Relaxed crystal structures

Cd3Tl2Sb3 (C2/m), relaxed in r2SCAN+rVV10:
{"group": "C2/m", "cell": {"a": 17.329, "b": 4.898, "c": 11.939, "beta": 112.91}, "sites": [["Cd", "4i", 0.0543, 0, 0.2744], ["Cd", "4i", 0.3662, 0, 0.3383], ["Cd", "4i", 0.3945, 0, 0.9283], ["Tl", "4i", 0.179, 0, 0.8909], ["Tl", "4i", 0.311, 0, 0.6078], ["Sb", "4i", 0.0875, 0, 0.5298], ["Sb", "4i", 0.1902, 0, 0.1862], ["Sb", "4i", 0.4662, 0, 0.186]]}

TlSb (P21/c), relaxed in r2SCAN+rVV10:
{"group": "P2_1/c", "cell": {"a": 7.086, "b": 6.497, "c": 12.956, "beta": 120.67}, "sites": [["Sb", "4e", 0.3286, 0.8027, 0.2985], ["Sb", "4e", 0.2645, 0.0863, 0.1122], ["Tl", "4e", 0.2181, 0.3217, 0.3305], ["Tl", "4e", 0.2225, 0.6084, 0.0142]]}

TlSb (Pm-3m), relaxed in LDA:
{"group": "Pm-3m", "cell": {"a": 3.765}, "sites": [["Tl", "1a", 0, 0, 0], ["Sb", "1b", 0.5, 0.5, 0.5]]}

BaCd2TlSb3 (Imm2), relaxed in r2SCAN+rVV10:
{"group": "Imm2", "cell": {"a": 4.593, "b": 40.591, "c": 4.648}, "sites": [["Ba", "4d", 0, 0.0673, 0], ["Cd", "4d", 0, 0.149, 0.5019], ["Cd", "4d", 0, 0.3513, 0.5016], ["Tl", "4d", 0, 0.2795, 0.0023], ["Sb", "4d", 0, 0.3962, 0.001], ["Sb", "4d", 0, 0.1939, 0.002], ["Sb", "2a", 0, 0, 0.5112], ["Sb", "2b", 0, 0.5, 0.4181]]}
